Relaxed point defects in AsS (P21/c)

Each is one defect in a periodic cell, named by the atoms that it adds and removes. Nearby atoms may have rearranged, and its site needn't be the most stable one. Unless it was free, the lattice is the bulk crystal's, which may come from another functional.

One As vacancy (As31S32, net moment 1 μB), relaxed in r2SCAN+rVV10:
63
Lattice="7.1427 -9.9625 -0.0012 0 -19.925 0 13.7411 -9.9625 -11.1026" pbc="T T T"
As 15.95 -18.39 -11.024
S 15.949 -26.316 -10.293
S 15.906 -16.232 -10.283
S 13.588 -21.539 -10.177
S 13.583 -11.48 -10.25
As 19.179 -34.837 -10.088
As 19.256 -24.796 -10.047
S 17.181 -21.832 -9.523
S 17.254 -31.774 -9.415
S 11.607 -18.35 -9.353
As 13.868 -23.477 -9.058
S 11.671 -28.561 -8.973
As 13.879 -13.347 -9.033
As 10.571 -23.748 -8.358
As 10.585 -13.704 -8.366
As 13.558 -18.717 -8.253
As 13.626 -28.691 -7.791
As 10.274 -18.453 -7.516
As 10.04 -8.354 -7.498
S 14.011 -26.465 -7.43
S 14.014 -16.735 -7.27
S 12.482 -13.09 -7.257
S 12.509 -23.304 -7.237
As 12.127 -19.79 -6.459
S 10.552 -16.479 -6.461
S 10.546 -26.385 -6.414
S 8.326 -21.413 -6.383
S 8.241 -11.387 -6.383
S 12.824 -28.879 -5.662
As 12.67 -26.591 -5.59
As 8.288 -23.509 -5.5
As 12.609 -16.39 -5.542
As 8.259 -13.505 -5.536
As 8.774 -20.087 -4.686
S 12.614 -18.522 -4.729
As 8.727 -10.088 -4.677
S 10.34 -23.394 -4.557
S 10.324 -13.388 -4.637
S 8.359 -26.511 -3.798
S 6.837 -23.087 -3.826
S 8.326 -16.628 -3.795
S 6.853 -13.142 -3.814
As 10.609 -31.314 -3.631
As 10.602 -21.396 -3.549
As 7.293 -21.097 -2.893
As 7.314 -11.161 -2.856
As 10.311 -26.088 -2.694
As 10.277 -16.16 -2.705
As 7.012 -26.361 -1.98
As 6.985 -16.44 -1.972
S 9.295 -11.512 -1.784
S 9.224 -21.475 -1.748
S 3.646 -18.091 -1.717
S 3.647 -8.102 -1.623
As 1.674 -5.071 -0.963
S 7.276 -28.332 -0.915
As 1.715 -15.058 -0.902
S 4.968 -23.66 -0.767
S 7.291 -18.369 -0.843
S 5.029 -13.693 -0.768
As 4.926 -11.526 -0.074
As 4.941 -21.507 -0.019
As 2.197 -18.478 -0.026

One interstitial C atom (As32CS32, charge +2), loosely relaxed in r2SCAN+rVV10:
65
Lattice="7.1427 -9.9625 -0.0012 -7.1427 -9.9625 0.0012 6.5984 0 -11.1014" pbc="T T T"
As 11.515 -11.585 -10.876
S 8.863 -6.23 -10.37
S 2.172 -5.911 -10.297
S 6.412 -11.546 -10.186
As 4.911 -14.929 -10.101
As 5.492 -5.504 -9.958
S 6.432 -1.819 -10.01
C 3.578 -4.805 -9.909
S 4.42 -8.463 -9.618
S 11.643 -8.552 -9.47
S 2.931 -11.9 -9.416
S 9.923 -11.692 -9.322
As 6.711 -13.498 -9.062
As 6.676 -3.658 -8.709
As 6.361 -8.836 -8.5
As 3.425 -13.837 -8.358
As -0.671 -8.881 -8.348
As 3.037 -3.712 -8.277
As 3.03 -8.649 -7.806
As 10.306 -8.64 -7.625
S 6.619 -6.709 -7.64
S -0.256 -6.864 -7.443
S 5.368 -13.383 -7.244
S 5.021 -3.458 -7.215
As 4.925 -9.895 -6.701
S 3.187 -6.651 -6.74
S 3.403 -16.596 -6.617
As -2.102 -9.928 -6.533
S 1.159 -11.309 -6.322
S 8.176 -11.328 -6.291
As 5.226 -6.429 -5.82
As 5.478 -16.452 -5.722
As 1.151 -13.424 -5.469
As 1.007 -3.387 -5.254
S 5.405 -8.549 -5.015
S -1.615 -8.6 -4.853
As 8.68 -9.87 -4.721
As 1.589 -9.99 -4.609
S 3.194 -13.328 -4.515
S 3.058 -3.21 -4.298
S 1.219 -6.47 -3.88
S 1.078 -16.539 -3.76
S -0.31 -13.053 -3.793
S 6.716 -12.779 -3.591
As 3.437 -11.301 -3.508
As -3.745 -11.104 -3.519
As 3.175 -16.225 -2.939
As 7.139 -10.71 -2.874
As 0.145 -11.075 -2.82
As 3.202 -6.111 -2.79
As -0.093 -6.344 -2.037
S -3.421 -8.218 -1.929
As 0.035 -16.281 -1.76
S 3.694 -8.054 -1.78
S 2.105 -11.407 -1.685
S -5.193 -11.201 -1.647
As 2.021 -14.885 -1.129
S 0.211 -8.326 -0.992
As 1.787 -4.986 -1.025
S -2.155 -13.719 -0.786
S 0.281 -18.263 -0.643
As -4.797 -9.105 -0.391
S -2.381 -3.966 -0.267
As 2.266 -8.382 -0.065
As -2.231 -11.58 -0.023

One interstitial C atom (As32CS32), relaxed in r2SCAN+rVV10:
65
Lattice="7.1427 -9.9625 -0.0012 -7.1427 -9.9625 0.0012 6.5984 0 -11.1014" pbc="T T T"
As 4.407 -11.495 -11.063
As 11.57 -11.422 -11.076
As 8.855 -8.415 -11.079
S 8.866 -6.266 -10.314
S 8.645 -16.234 -10.226
As 4.869 -4.881 -10.189
As 4.92 -14.876 -10.095
S 6.462 -11.544 -10.129
S 6.481 -1.578 -10.147
S 4.514 -18.302 -9.481
S 2.962 -11.846 -9.373
S 10.133 -11.788 -9.381
S 4.49 -8.394 -9.381
As 6.733 -3.571 -9.099
As 6.736 -13.497 -9.024
As -0.664 -8.744 -8.396
As 3.425 -3.81 -8.399
As 3.439 -13.793 -8.345
As 6.452 -8.789 -8.284
As 10.292 -8.59 -7.683
As 3.145 -8.531 -7.558
S 6.924 -6.83 -7.278
S 5.382 -3.475 -7.281
S 5.368 -13.357 -7.219
S -0.272 -6.846 -7.232
As -2.122 -9.992 -6.766
S 3.405 -16.644 -6.487
As 5.007 -9.865 -6.491
S 3.418 -6.557 -6.488
S 1.097 -11.334 -6.355
S 8.266 -11.342 -6.367
As 5.486 -6.459 -5.585
As 5.433 -16.628 -5.518
As 1.105 -13.466 -5.531
As 1.102 -3.509 -5.529
S -1.684 -8.88 -4.928
S 5.488 -8.59 -4.761
S 3.166 -13.372 -4.633
As 1.578 -10.055 -4.631
As 8.736 -10.059 -4.646
S 3.151 -3.422 -4.596
S -0.318 -13.103 -3.818
S 6.823 -13.093 -3.827
S 1.159 -6.561 -3.802
S 1.329 -16.526 -3.732
As 3.441 -11.397 -3.573
As -3.706 -11.398 -3.541
As 7.271 -11.109 -2.862
As 0.148 -11.132 -2.832
As 3.154 -6.172 -2.76
As 3.098 -15.879 -2.437
As -0.186 -16.327 -2.047
S -2.669 -8.595 -2.049
As -0.128 -6.365 -1.943
S 2.106 -11.532 -1.74
S 3.626 -8.12 -1.738
S 2.078 -1.476 -1.727
C -3.915 -7.694 -1.559
As 1.772 -5.03 -0.968
S 0.047 -18.27 -0.944
S 0.187 -8.34 -0.858
As 1.497 -14.876 -0.816
S 4.959 -13.548 -0.807
S -2.163 -13.638 -0.75
As -5.01 -8.34 -0.047

One interstitial C atom (As32CS32, charge -2), relaxed in r2SCAN+rVV10:
65
Lattice="7.1427 -9.9625 -0.0012 -7.1427 -9.9625 0.0012 6.5984 0 -11.1014" pbc="T T T"
As 11.553 -11.53 -11.08
As 4.473 -11.527 -10.93
S 8.858 -6.159 -10.407
S 8.617 -16.097 -10.334
As 4.84 -4.977 -10.168
S 6.446 -1.67 -10.11
As 4.92 -14.922 -10.002
S 6.523 -11.641 -9.988
S 11.656 -8.387 -9.591
S 10.101 -11.891 -9.387
S 4.497 -8.456 -9.442
S 3.031 -11.862 -9.227
As 6.701 -3.667 -9.068
As 6.771 -13.615 -8.902
As -0.661 -8.761 -8.5
As 3.397 -3.907 -8.368
As 6.456 -8.812 -8.312
As 3.463 -13.84 -8.235
As 10.282 -8.682 -7.801
As 3.146 -8.619 -7.624
S -0.305 -6.889 -7.293
S 6.88 -6.849 -7.303
S 5.35 -3.559 -7.246
S 5.397 -13.472 -7.096
As -2.115 -10.07 -6.916
S 3.355 -16.756 -6.552
As 5.026 -9.924 -6.544
S 3.37 -6.656 -6.54
S 1.12 -11.33 -6.35
S 8.474 -11.003 -6.152
As 5.378 -16.735 -5.571
As 5.444 -6.512 -5.585
As 1.275 -3.313 -5.54
As 1.066 -13.448 -5.441
S -1.713 -9.007 -5.049
S 5.48 -8.659 -4.806
As 1.611 -10.002 -4.671
S 3.216 -3.54 -4.662
S 3.132 -13.348 -4.538
As 8.847 -9.789 -4.34
S 0.964 -16.316 -3.919
S 1.052 -6.554 -3.874
S -0.398 -12.943 -3.802
S 6.956 -12.94 -3.798
As 3.441 -11.344 -3.552
As -3.495 -10.875 -3.111
As 3.067 -6.06 -2.91
As 0.145 -10.991 -2.844
As 3.085 -16.243 -2.672
As 7.378 -11.033 -2.695
As -0.254 -16.168 -2.037
S -2.714 -8.917 -2.025
As -0.192 -6.425 -1.983
S 3.598 -8.008 -1.83
S 2.096 -11.404 -1.728
C -3.976 -7.823 -1.637
S -5.002 -11.346 -1.484
As 1.669 -14.895 -1.059
As 1.667 -4.976 -1.076
S -0.002 -18.155 -0.975
S 4.956 -13.654 -0.801
S 0.214 -8.349 -0.84
S -2.143 -13.656 -0.642
As -5.012 -8.286 -0.123
As 2.308 -8.325 -0.033

One interstitial C atom (As32CS32, charge -1, atomic moments summing to 0.6 μB), relaxed in r2SCAN+rVV10:
65
Lattice="7.1427 -9.9625 -0.0012 -7.1427 -9.9625 0.0012 6.5984 0 -11.1014" pbc="T T T"
As 11.565 -11.444 -11.094
As 8.874 -8.402 -11.072
As 4.403 -11.476 -11.034
S 8.855 -6.252 -10.31
S 8.625 -16.187 -10.238
As 4.839 -4.895 -10.201
As 4.919 -14.865 -10.091
S 6.469 -11.548 -10.113
S 6.465 -1.606 -10.142
S 4.534 -18.285 -9.536
S 10.119 -11.802 -9.401
S 4.492 -8.398 -9.395
S 2.982 -11.84 -9.319
As 6.716 -3.602 -9.1
As 6.756 -13.509 -9.024
As -0.641 -8.719 -8.453
As 3.403 -3.824 -8.408
As 3.461 -13.799 -8.313
As 6.45 -8.793 -8.286
As 10.308 -8.61 -7.744
As 3.141 -8.537 -7.578
S 6.912 -6.84 -7.265
S 5.363 -3.506 -7.284
S 5.401 -13.384 -7.203
S -0.275 -6.858 -7.228
As -2.098 -10.022 -6.874
S 3.4 -16.692 -6.497
As 4.999 -9.874 -6.508
S 3.41 -6.576 -6.482
S 1.1 -11.33 -6.361
S 8.338 -11.219 -6.301
As 5.478 -6.479 -5.562
As 5.419 -16.714 -5.506
As 1.097 -13.458 -5.51
As 1.16 -3.417 -5.515
S -1.705 -8.982 -4.991
S 5.478 -8.618 -4.765
As 1.58 -10.031 -4.653
S 3.162 -13.357 -4.621
S 3.176 -3.366 -4.564
As 8.805 -9.973 -4.543
S 1.178 -16.444 -3.788
S -0.339 -13.047 -3.82
S 6.848 -13.019 -3.833
S 1.086 -6.573 -3.789
As 3.439 -11.372 -3.585
As -3.65 -11.308 -3.418
As 0.147 -11.083 -2.841
As 7.302 -11.062 -2.807
As 3.091 -6.147 -2.773
As 3.112 -16.045 -2.52
S -2.658 -8.751 -2.071
As -0.209 -16.292 -2.011
As -0.195 -6.445 -1.913
S 2.108 -11.49 -1.752
S -5.06 -11.445 -1.651
S 3.618 -8.078 -1.749
C -3.888 -7.741 -1.568
As 1.687 -5.051 -0.969
S 0.077 -18.253 -0.938
As 1.576 -14.897 -0.891
S 4.943 -13.568 -0.826
S 0.194 -8.399 -0.823
S -2.183 -13.618 -0.732
As -4.94 -8.312 -0.069

One interstitial C atom (As32CS32, charge +1, atomic moments summing to 0.5 μB), loosely relaxed in r2SCAN+rVV10:
65
Lattice="7.1427 -9.9625 -0.0012 -7.1427 -9.9625 0.0012 6.5984 0 -11.1014" pbc="T T T"
As 4.389 -11.515 -11.099
As 11.476 -11.447 -10.973
S 2.267 -5.802 -10.428
S 8.862 -6.341 -10.283
As 4.912 -14.881 -10.145
S 6.421 -11.523 -10.147
As 5.471 -5.54 -10.075
C 3.677 -4.632 -10.145
S 6.43 -1.723 -10.13
S 4.501 -8.412 -9.457
S 4.56 -18.398 -9.44
S 2.938 -11.869 -9.412
S 10.01 -11.568 -9.279
As 6.722 -13.489 -9.064
As 6.679 -3.668 -8.968
As 3.411 -13.825 -8.388
As 3.145 -3.666 -8.409
As -0.628 -8.848 -8.332
As 6.425 -8.84 -8.282
As 3.076 -8.551 -7.688
As 10.343 -8.572 -7.623
S -0.181 -6.852 -7.38
S 5.351 -13.389 -7.262
S 5.133 -3.487 -7.348
S 6.876 -6.905 -7.217
S 3.451 -16.551 -6.571
As 4.876 -9.923 -6.583
S 3.335 -6.584 -6.604
As -2.087 -9.902 -6.537
S 8.183 -11.352 -6.355
S 1.161 -11.264 -6.338
As 5.53 -16.432 -5.681
As 5.348 -6.519 -5.599
As 1.063 -13.398 -5.539
As 1.01 -3.421 -5.338
As 8.685 -9.901 -4.78
S 5.284 -8.676 -4.813
S -1.592 -8.592 -4.841
As 1.587 -10.005 -4.578
S 3.088 -13.38 -4.535
S 3.061 -3.253 -4.393
S -0.414 -13.019 -3.888
S 1.143 -6.445 -3.791
S 1.019 -16.617 -3.744
S 6.709 -12.818 -3.676
As -3.745 -11.154 -3.595
As 3.356 -11.401 -3.445
As 3.136 -16.285 -3.004
As 0.042 -11.057 -2.867
As 7.153 -10.766 -2.94
As 3.13 -6.135 -2.736
S -3.427 -8.26 -1.954
As -0.171 -6.317 -1.885
S 3.605 -8.118 -1.771
As 0.021 -16.38 -1.711
S 1.943 -11.481 -1.68
S 1.97 -1.324 -1.717
As 1.986 -14.899 -1.242
S 0.15 -8.35 -0.938
As 1.758 -5.053 -0.902
S -2.153 -13.642 -0.807
S 0.31 -18.366 -0.626
S 4.542 -13.606 -0.535
As -4.759 -9.207 -0.423
As 2.216 -8.46 -0.035

One interstitial C atom (As32CS32, charge +4), loosely relaxed in r2SCAN+rVV10:
65
Lattice="7.1427 -9.9625 -0.0012 -7.1427 -9.9625 0.0012 6.5984 0 -11.1014" pbc="T T T"
As 4.969 -11.775 -11.04
C 8.283 -11.738 -10.568
S 8.468 -5.812 -10.455
As 4.926 -5.415 -10.383
S 8.34 -16.388 -10.347
As 4.502 -15.324 -9.884
S 4.875 -18.657 -9.706
S 9.709 -12 -9.606
S 6.885 -11.855 -9.599
S 5.168 -8.628 -9.616
S 6.054 -1.964 -9.57
S 3.341 -11.832 -9.498
As 2.898 -5.04 -8.853
As 6.298 -4.061 -8.757
As 6.471 -14.782 -8.352
As 3.233 -13.794 -8.352
As 3.324 -8.994 -8.377
As 10.346 -9.041 -8.158
As -0.579 -8.873 -8.243
As 6.653 -8.752 -7.89
S 2.976 -6.88 -7.361
S 4.525 -3.96 -7.262
S 3.008 -16.981 -7.158
S 5.057 -13.681 -6.981
S -0.575 -6.844 -7.026
S 6.639 -6.66 -6.938
As -2.152 -10.153 -6.743
As 4.88 -10.087 -6.702
S 8.545 -10.999 -6.235
S 1.401 -10.787 -6.022
As 4.712 -6.022 -6.005
As 4.663 -16.685 -5.671
As 1.667 -3.192 -5.519
As 1.985 -12.813 -5.26
S -2.188 -8.84 -4.948
S 4.812 -8.807 -4.884
As 8.555 -9.762 -4.408
S 3.522 -2.797 -4.285
As 1.323 -9.522 -4.156
S 1.9 -6.221 -4.11
S 1.855 -16.244 -3.983
S 7.135 -13.143 -4.03
S 3.771 -12.179 -4.009
S 0.282 -13.037 -3.737
As 3.629 -10.048 -3.29
As -3.828 -10.853 -3.107
As 7.108 -11.185 -2.909
As 0.073 -11.14 -2.634
As 0.181 -6.216 -2.614
As 3.492 -5.523 -2.632
As 0.13 -16.182 -2.486
As 3.495 -16.053 -2.437
S 0.109 -18.199 -1.481
S 3.955 -7.412 -1.467
S 1.76 -1.353 -1.491
S -3.387 -8.112 -1.43
S 0.459 -8.115 -1.391
As 1.575 -4.64 -1.219
S 1.958 -11.43 -1.11
As 1.739 -14.979 -0.982
S -2.086 -3.829 -0.818
S -1.641 -13.947 -0.511
As -5.209 -8.626 -0.217
As 2.276 -7.939 -0.073
As 4.967 -11.704 -0.002

One interstitial B atom (As32BS32, charge +3), loosely relaxed in r2SCAN+rVV10:
65
Lattice="7.1427 -9.9625 -0.0012 -7.1427 -9.9625 0.0012 6.5984 0 -11.1014" pbc="T T T"
B 8.305 -12.607 -11.055
S 8.339 -5.749 -10.478
S 8.322 -16.002 -10.415
As 4.6 -15.424 -9.897
S 9.829 -12.398 -9.879
As 5.028 -5.467 -9.915
S 6.852 -12.378 -9.802
S 5.128 -18.705 -9.717
S 5.21 -8.906 -9.654
S 3.263 -12.002 -9.611
S 6.242 -2.012 -9.642
As 6.542 -14.545 -8.481
As 3.073 -4.616 -8.532
As 6.386 -3.932 -8.463
As 3.22 -13.932 -8.424
As 3.424 -9.126 -8.259
As 10.578 -9.138 -8.227
As -0.353 -8.918 -8.193
As 6.791 -8.961 -8.011
S 3.162 -7.118 -7.191
S 3.174 -17.146 -7.109
S 4.557 -3.743 -7.091
S 5.013 -13.733 -7.03
S -0.384 -6.948 -7.009
S 6.721 -6.915 -7.002
As -1.954 -10.27 -6.78
As 5.066 -10.213 -6.67
S 8.751 -10.945 -6.19
S 1.569 -10.833 -6.017
As 4.899 -16.835 -5.692
As 4.881 -6.76 -5.727
As 1.661 -12.992 -5.355
As 1.658 -3.111 -5.363
S -2.044 -9.018 -4.953
S 4.938 -8.898 -4.896
As 8.691 -9.63 -4.423
As 1.513 -9.624 -4.155
S 1.803 -15.961 -4.063
S 1.865 -6.215 -4.148
S -0.169 -12.88 -3.99
S 6.989 -12.874 -4.04
S 3.454 -12.728 -3.967
S 3.405 -2.805 -3.96
As 7.023 -10.869 -2.988
As -3.903 -10.777 -2.926
As 3.36 -10.805 -2.866
As -0.171 -10.994 -2.844
As 0.135 -5.935 -2.686
As 0.043 -15.713 -2.633
As 3.498 -15.668 -2.577
As 3.48 -5.931 -2.578
S -0.06 -17.696 -1.596
S 0.025 -7.843 -1.465
S -3.519 -7.703 -1.522
S 1.532 -1.051 -1.419
S 3.556 -7.852 -1.345
As 1.772 -4.615 -1.284
S 1.617 -11.133 -1.176
As 1.734 -14.62 -1.012
S -1.715 -4.232 -0.662
S -1.848 -14.164 -0.628
As -5.382 -8.138 -0.3
As 5.162 -12.035 -0.083
As -1.672 -11.996 -0.003
As 1.747 -7.946 -0.01

One interstitial B atom (As32BS32, charge +1), relaxed in r2SCAN+rVV10:
65
Lattice="7.1427 -9.9625 -0.0012 -7.1427 -9.9625 0.0012 6.5984 0 -11.1014" pbc="T T T"
As 11.434 -11.498 -10.872
S 8.884 -15.821 -10.405
S 8.852 -6.29 -10.395
As 5.263 -5.412 -10.443
S 6.449 -11.55 -10.191
As 4.917 -14.898 -10.118
B 3.331 -4.794 -10.057
S 6.375 -1.896 -10.143
S 4.586 -8.446 -9.48
S 2.964 -11.868 -9.431
S 11.634 -8.48 -9.395
S 9.94 -11.633 -9.221
As 6.726 -13.492 -9.064
As 6.553 -3.828 -8.945
As 3.435 -13.8 -8.377
As -0.696 -8.909 -8.297
As 6.524 -8.8 -8.314
As 2.972 -3.72 -8.27
As 3.169 -8.614 -7.696
As 10.285 -8.594 -7.56
S -0.197 -6.929 -7.353
S 6.887 -6.795 -7.355
S 5.377 -13.368 -7.254
S 5.036 -3.57 -7.339
S 3.337 -6.618 -6.674
As 5.037 -9.881 -6.554
S 3.461 -16.563 -6.536
As -2.15 -9.935 -6.486
S 1.08 -11.31 -6.403
S 8.171 -11.335 -6.203
As 5.373 -6.429 -5.708
As 5.536 -16.481 -5.642
As 1.08 -13.432 -5.581
As 1.034 -3.475 -5.298
S -1.638 -8.634 -4.784
S 5.415 -8.543 -4.847
S 3.147 -13.344 -4.675
As 1.57 -10.031 -4.677
As 8.683 -9.99 -4.548
S 3.105 -3.337 -4.407
S 1.15 -16.577 -3.864
S 1.321 -6.567 -3.915
S -0.308 -13.085 -3.841
S 6.767 -13.001 -3.583
As 3.451 -11.349 -3.631
As -3.741 -11.282 -3.443
As 3.124 -15.983 -2.904
As 0.159 -11.106 -2.857
As 3.261 -6.163 -2.79
As 7.246 -10.984 -2.705
As -0.045 -6.393 -2.102
As -0.143 -16.36 -2.005
S 2.146 -11.456 -1.781
S 3.715 -8.12 -1.762
S -3.39 -7.87 -1.732
S -5.068 -11.303 -1.594
As 1.629 -14.798 -1.222
As 1.806 -5.037 -1.054
S 0.224 -8.373 -1.032
S -2.14 -13.679 -0.794
S 0.312 -18.164 -0.681
S 4.542 -13.798 -0.471
As 2.262 -8.437 -0.074
As -2.196 -11.525 -0.034
As -4.71 -8.266 -0.005

One interstitial B atom (As32BS32, charge -1), loosely relaxed in r2SCAN+rVV10:
65
Lattice="7.1427 -9.9625 -0.0012 -7.1427 -9.9625 0.0012 6.5984 0 -11.1014" pbc="T T T"
As 4.457 -11.556 -11.007
As 11.701 -11.584 -10.91
B 7.553 -17.897 -10.742
S 8.422 -16.263 -10.359
S 8.716 -6.147 -10.395
As 4.879 -14.972 -10.017
S 6.476 -11.661 -10.015
As 4.754 -5.041 -9.932
S 6.526 -1.841 -9.856
S 4.604 -8.499 -9.462
S 11.715 -8.534 -9.429
S 2.971 -11.885 -9.328
S 10.161 -11.84 -9.275
As 6.725 -13.645 -8.917
As -0.382 -8.657 -8.762
As 6.632 -3.806 -8.781
As 3.396 -13.84 -8.292
As 6.496 -8.872 -8.253
As 3.292 -3.856 -8.225
As 3.143 -8.635 -7.745
As 10.438 -8.823 -7.585
S -0.176 -6.647 -7.648
S 6.907 -6.917 -7.203
S 5.314 -13.446 -7.137
S 5.215 -3.596 -7.017
As 4.944 -9.967 -6.57
S 3.35 -6.67 -6.637
S 3.531 -16.801 -6.536
S 8.093 -11.279 -6.391
As -2.21 -10.271 -6.321
S 1.26 -11.307 -6.234
As 5.658 -16.613 -5.805
As 5.356 -6.552 -5.6
As 1.223 -13.429 -5.404
As 0.993 -3.318 -5.363
S -1.339 -8.722 -4.919
As 8.778 -9.818 -4.848
S 5.311 -8.696 -4.81
S 3.107 -3.193 -4.558
As 1.675 -10.016 -4.496
S 3.222 -13.364 -4.362
As -3.443 -10.98 -4.204
S 1.15 -6.348 -3.917
S 1.197 -16.66 -3.84
S -0.283 -13.035 -3.765
S 6.897 -12.691 -3.575
As 3.478 -11.359 -3.342
As 7.325 -10.552 -2.893
As 3.15 -16.242 -2.761
As 0.159 -11.067 -2.752
As 3.116 -6.023 -2.788
As -0.248 -16.051 -2.174
As -0.194 -6.233 -2.091
S 3.489 -8.007 -1.815
S -3.376 -8.145 -1.689
S 2.069 -11.435 -1.565
S -5.282 -11.006 -1.438
As 1.728 -14.979 -1.063
S 0.052 -8.214 -1.016
As 1.673 -4.883 -1.046
S -0.449 -17.855 -0.859
S -2.145 -13.711 -0.682
S -2.144 -3.766 -0.597
As -4.638 -9.253 -0.161
As 2.095 -8.295 -0.073

One interstitial B atom (As32BS32, atomic moments summing to 0.6 μB), loosely relaxed in r2SCAN+rVV10:
65
Lattice="7.1427 -9.9625 -0.0012 -7.1427 -9.9625 0.0012 6.5984 0 -11.1014" pbc="T T T"
B 7.181 -16.252 -11.066
As 1.626 -8.554 -11.053
As 4.446 -11.772 -10.977
As 11.556 -11.526 -11.033
S 8.767 -6.368 -10.374
As 5.436 -15.23 -10.101
S 6.501 -11.715 -10.067
As 4.81 -4.98 -10.119
S 6.461 -1.679 -10.089
S 1.502 -6.581 -9.891
S 4.481 -8.527 -9.442
S 11.652 -8.461 -9.45
S 2.991 -11.961 -9.261
S 10.105 -11.858 -9.341
As 6.693 -3.676 -9.044
As 6.861 -13.599 -8.858
As -0.706 -8.851 -8.291
As 6.446 -8.88 -8.335
As 3.389 -3.87 -8.335
As 3.407 -13.91 -8.195
As 10.257 -8.628 -7.661
As 3.136 -8.654 -7.613
S 6.886 -6.906 -7.343
S 5.378 -13.44 -7.166
S -0.321 -6.888 -7.228
S 5.353 -3.519 -7.226
As -2.196 -9.989 -6.59
S 3.394 -6.659 -6.561
S 3.338 -16.666 -6.497
S 1.224 -11.266 -6.451
As 5.01 -9.964 -6.543
S 8.326 -11.143 -6.215
As 1.626 -13.464 -5.977
As 5.448 -6.555 -5.645
As 5.37 -16.582 -5.531
As 1.154 -3.318 -5.413
S -1.763 -8.777 -4.795
S 5.473 -8.681 -4.813
S 3.382 -13.252 -4.62
As 1.509 -10.053 -4.623
As 8.769 -9.879 -4.461
S 3.194 -3.244 -4.445
S -0.289 -13.086 -4.074
S 1.19 -16.28 -3.993
S 1.149 -6.476 -3.893
S 6.836 -12.919 -3.733
As 3.438 -11.256 -3.537
As -3.68 -11.232 -3.369
As -0.309 -15.067 -2.82
As 0.089 -11.198 -2.83
As 3.122 -6.153 -2.786
As 7.286 -10.967 -2.718
As 2.969 -15.884 -2.598
As -0.177 -6.365 -2.053
S 2.061 -11.513 -1.758
S 3.582 -8.123 -1.806
S -3.633 -7.909 -1.706
S -5.069 -11.376 -1.57
As 1.354 -14.668 -1.058
S 0.074 -8.379 -1.046
As 1.711 -5.064 -0.984
S 0.113 -17.932 -0.703
S 4.934 -13.655 -0.749
S -2.02 -13.92 -0.644
As 2.131 -8.48 -0.112

One interstitial B atom (As32BS32, charge +2, atomic moments summing to 0.5 μB), loosely relaxed in r2SCAN+rVV10:
65
Lattice="7.1427 -9.9625 -0.0012 -7.1427 -9.9625 0.0012 6.5984 0 -11.1014" pbc="T T T"
As 4.665 -11.608 -11.039
As 11.825 -11.619 -10.876
B 5.794 -6.893 -10.658
S 8.442 -16.3 -10.521
S 7.703 -6.761 -10.444
As 4.726 -14.997 -9.953
S 6.65 -11.866 -9.995
As 5.033 -4.961 -9.915
S 6.728 -1.827 -9.923
S 5.086 -8.43 -9.699
S 4.895 -18.607 -9.455
S 3.19 -11.694 -9.332
S 10.301 -11.958 -9.231
As 6.72 -13.86 -8.896
As 6.938 -3.772 -8.812
As 3.424 -13.664 -8.237
As 6.829 -9.037 -8.193
As -0.421 -9.02 -8.13
As 3.521 -3.908 -8.114
As 3.389 -8.494 -7.906
As 10.537 -8.707 -7.74
S 7.117 -7.077 -7.151
S 5.383 -13.548 -7.088
S -0.03 -7.034 -7.131
S 5.511 -3.6 -7.049
S 3.587 -16.692 -6.668
As 5.03 -10.062 -6.748
S 3.631 -6.724 -6.64
As -2.026 -10.056 -6.477
S 8.509 -11.061 -6.31
S 1.513 -11.027 -6.233
As 5.549 -16.609 -5.557
As 1.048 -3.229 -5.62
As 5.616 -6.793 -5.492
As 1.327 -13.172 -5.436
S 5.439 -8.945 -4.863
S -1.689 -8.772 -4.717
S 3.087 -3.457 -4.66
As 9.056 -9.913 -4.473
As 1.873 -9.78 -4.454
S 3.275 -13.184 -4.293
S 1.28 -16.204 -4.138
S 6.708 -12.635 -3.996
S -0.285 -12.701 -3.911
S 1.264 -6.579 -3.705
As -3.594 -11.575 -3.448
As 3.575 -11.215 -3.247
As 3.129 -16.384 -2.823
As 7.462 -10.934 -2.765
As 0.207 -10.805 -2.833
As -0.152 -15.66 -2.447
As 3.038 -6.188 -2.389
As -0.254 -5.434 -2.426
S -4.271 -8.461 -1.85
S 2.119 -1.902 -1.7
S -0.548 -17.631 -1.453
S 2.044 -11.39 -1.537
S 3.42 -8.167 -1.281
S -1.259 -7.161 -1.333
As 1.904 -14.935 -1.158
S -2.133 -13.753 -0.656
As 1.571 -4.96 -0.704
S -1.997 -3.804 -0.629
As 1.526 -8.949 -0.52
As 1.253 -18.311 -0.296
